Relaxed point defects in ZrPdSi (Pnma)

Each is one defect in a periodic cell, named by the atoms that it adds and removes. Nearby atoms may have rearranged, and its site needn't be the most stable one. Unless it was free, the lattice is the bulk crystal's, which may come from another functional.

One Zr vacancy (Pd16Si16Zr15), relaxed in r2SCAN:
47
Lattice="-6.6367 0 7.6134 -6.6367 0 -7.6134 6.6367 -7.7952 0" pbc="T T T"
Si -1.584 -6.821 -6.679
Zr -3.499 -4.863 -6.258
Zr -6.796 -0.963 -5.159
Si -4.894 -2.927 -4.742
Pd -2.358 -2.933 -4.29
Pd -2.321 -6.821 -4.246
Pd -4.267 -4.878 -3.346
Pd -4.273 -0.99 -3.322
Si -1.705 -4.898 -2.859
Si -1.749 -0.979 -2.879
Si -8.342 -0.948 -2.859
Zr -6.476 -2.934 -2.441
Zr 0.16 -2.913 -2.441
Zr -3.112 -6.821 -1.375
Zr 3.457 -6.821 -1.394
Zr -3.163 -2.924 -1.382
Si 1.516 -4.899 -0.963
Si -5.121 -0.947 -0.963
Si -5.059 -4.881 -0.934
Pd -7.604 -4.88 -0.467
Pd -0.958 -4.843 -0.493
Pd -7.595 -1.004 -0.493
Pd -0.968 -0.966 -0.467
Pd -5.678 -6.821 0.472
Pd 0.976 -6.821 0.457
Pd -5.674 -2.923 0.463
Pd 0.962 -2.923 0.463
Si -1.543 -6.821 0.926
Si -8.204 -2.918 0.933
Si -1.567 -2.928 0.933
Zr -3.483 -4.89 1.38
Zr -10.12 -0.956 1.38
Zr -3.499 -0.984 1.355
Zr -0.169 -4.876 2.431
Zr -6.806 -0.971 2.431
Zr -6.796 -4.884 2.454
Si -4.886 -6.821 2.941
Si 1.744 -6.821 2.859
Si -4.894 -2.92 2.871
Pd -2.368 -6.821 3.337
Pd -2.358 -2.914 3.324
Pd -4.273 -4.856 4.292
Pd -4.267 -0.968 4.268
Si -1.749 -4.868 4.734
Zr 0.171 -6.821 5.174
Zr -3.163 -2.923 6.231
Si -5.059 -0.966 6.679
